Relaxed structures: R-3c Ga2O3(0001) on Fm-3m Na2Se(111)

1 cell of Ga2O3(0001) on 1 of Na2Se(111), with [2-1-10] along [10-1]; the film is strained by −4.5% and −4.5% in the plane and +3.6% along its normal. The learned potential PET-MAD placed the film on the substrate, for up to three pairs of terminations. DFT then relaxed up to 6 Å on each side of the interface, with the rest of the substrate held and the rest of the film rigid, and the same atoms of each slab alone.

The interface (16 Ga, 10 Na, 24 O and 5 Se atoms), relaxed in r2SCAN+rVV10:
55
Lattice="4.7628 0 0 -2.3814 4.1247 0 0 0 50.4" pbc="T T F"
Na 2.386 1.377 7.286
Se 0.006 2.751 8.158
Na 0.01 0.006 9.18
Na -0.005 2.747 11.106
Se 0 0 12.081
Na 2.381 1.375 13.053
Na 0 0 14.997
Se 2.381 1.375 15.97
Na 0 2.75 16.942
Na 2.381 1.375 18.886
Se 0 2.75 19.858
Na 2.382 4.123 20.767
Na 0.004 2.731 22.83
Se 2.386 4.104 23.62
Na 2.387 1.352 24.891
Ga 2.387 4.101 26.106
O 1.716 0.035 26.627
O 3.862 1.427 26.628
O 1.584 2.59 26.627
Ga 0.006 2.725 27.618
Ga 2.387 1.35 27.958
O 0.757 1.454 28.96
O -1.471 2.712 28.96
O 0.733 4.01 28.959
Ga 2.388 4.101 29.858
Ga 0.006 2.725 30.383
O 4.043 1.237 31.273
O 1.658 2.841 31.273
O -0.919 4.098 31.273
Ga 2.387 1.351 32.166
Ga 2.388 4.1 32.686
O 3.115 0.09 33.584
O 0.931 1.351 33.583
O 3.115 2.61 33.584
Ga 0.006 2.725 34.483
Ga 2.387 1.35 35.001
O -0.723 1.465 35.901
O 1.462 2.724 35.901
O -0.72 3.986 35.901
Ga 2.388 4.1 36.799
Ga 0.006 2.725 37.319
O 0.734 1.236 38.217
O 3.115 2.84 38.217
O 0.931 4.1 38.217
Ga 2.387 1.35 39.117
Ga 2.387 4.1 39.63
O 1.659 0.06 40.534
O 3.869 1.363 40.535
O 1.636 2.627 40.536
Ga 0.005 2.724 41.579
Ga 2.388 1.348 41.883
O 0.82 1.498 42.874
O -1.462 2.63 42.873
O 0.66 4.038 42.872
Ga 2.388 4.098 43.118

The strained slab of R-3c Ga2O3(0001) alone (16 Ga and 24 O atoms), relaxed in r2SCAN+rVV10:
40
Lattice="4.7628 0 0 -2.3814 4.1247 0 0 0 30.24" pbc="T T F"
Ga 2.388 4.098 6.777
O 1.737 0.029 6.993
O 3.856 1.444 6.993
O 1.572 2.571 6.993
Ga 0.007 2.723 7.988
Ga 2.388 1.348 8.288
O 0.759 1.444 9.328
O -1.477 2.712 9.328
O 0.738 4.014 9.328
Ga 2.388 4.098 10.245
Ga 0.006 2.723 10.747
O 4.045 1.238 11.648
O 1.655 2.839 11.649
O -0.917 4.094 11.648
Ga 2.388 1.349 12.541
Ga 2.388 4.098 13.062
O 3.116 0.088 13.96
O 0.932 1.349 13.959
O 3.116 2.609 13.96
Ga 0.007 2.724 14.859
Ga 2.388 1.349 15.377
O -0.722 1.464 16.277
O 1.463 2.723 16.277
O -0.72 3.985 16.277
Ga 2.388 4.099 17.175
Ga 0.007 2.724 17.695
O 0.735 1.234 18.593
O 3.116 2.838 18.593
O 0.932 4.099 18.593
Ga 2.387 1.349 19.493
Ga 2.388 4.098 20.006
O 1.66 0.059 20.91
O 3.87 1.361 20.911
O 1.636 2.626 20.912
Ga 0.006 2.723 21.955
Ga 2.389 1.347 22.259
O -1.461 2.628 23.248
O 0.661 4.037 23.248
O 0.821 1.497 23.25
Ga 2.388 4.097 23.494
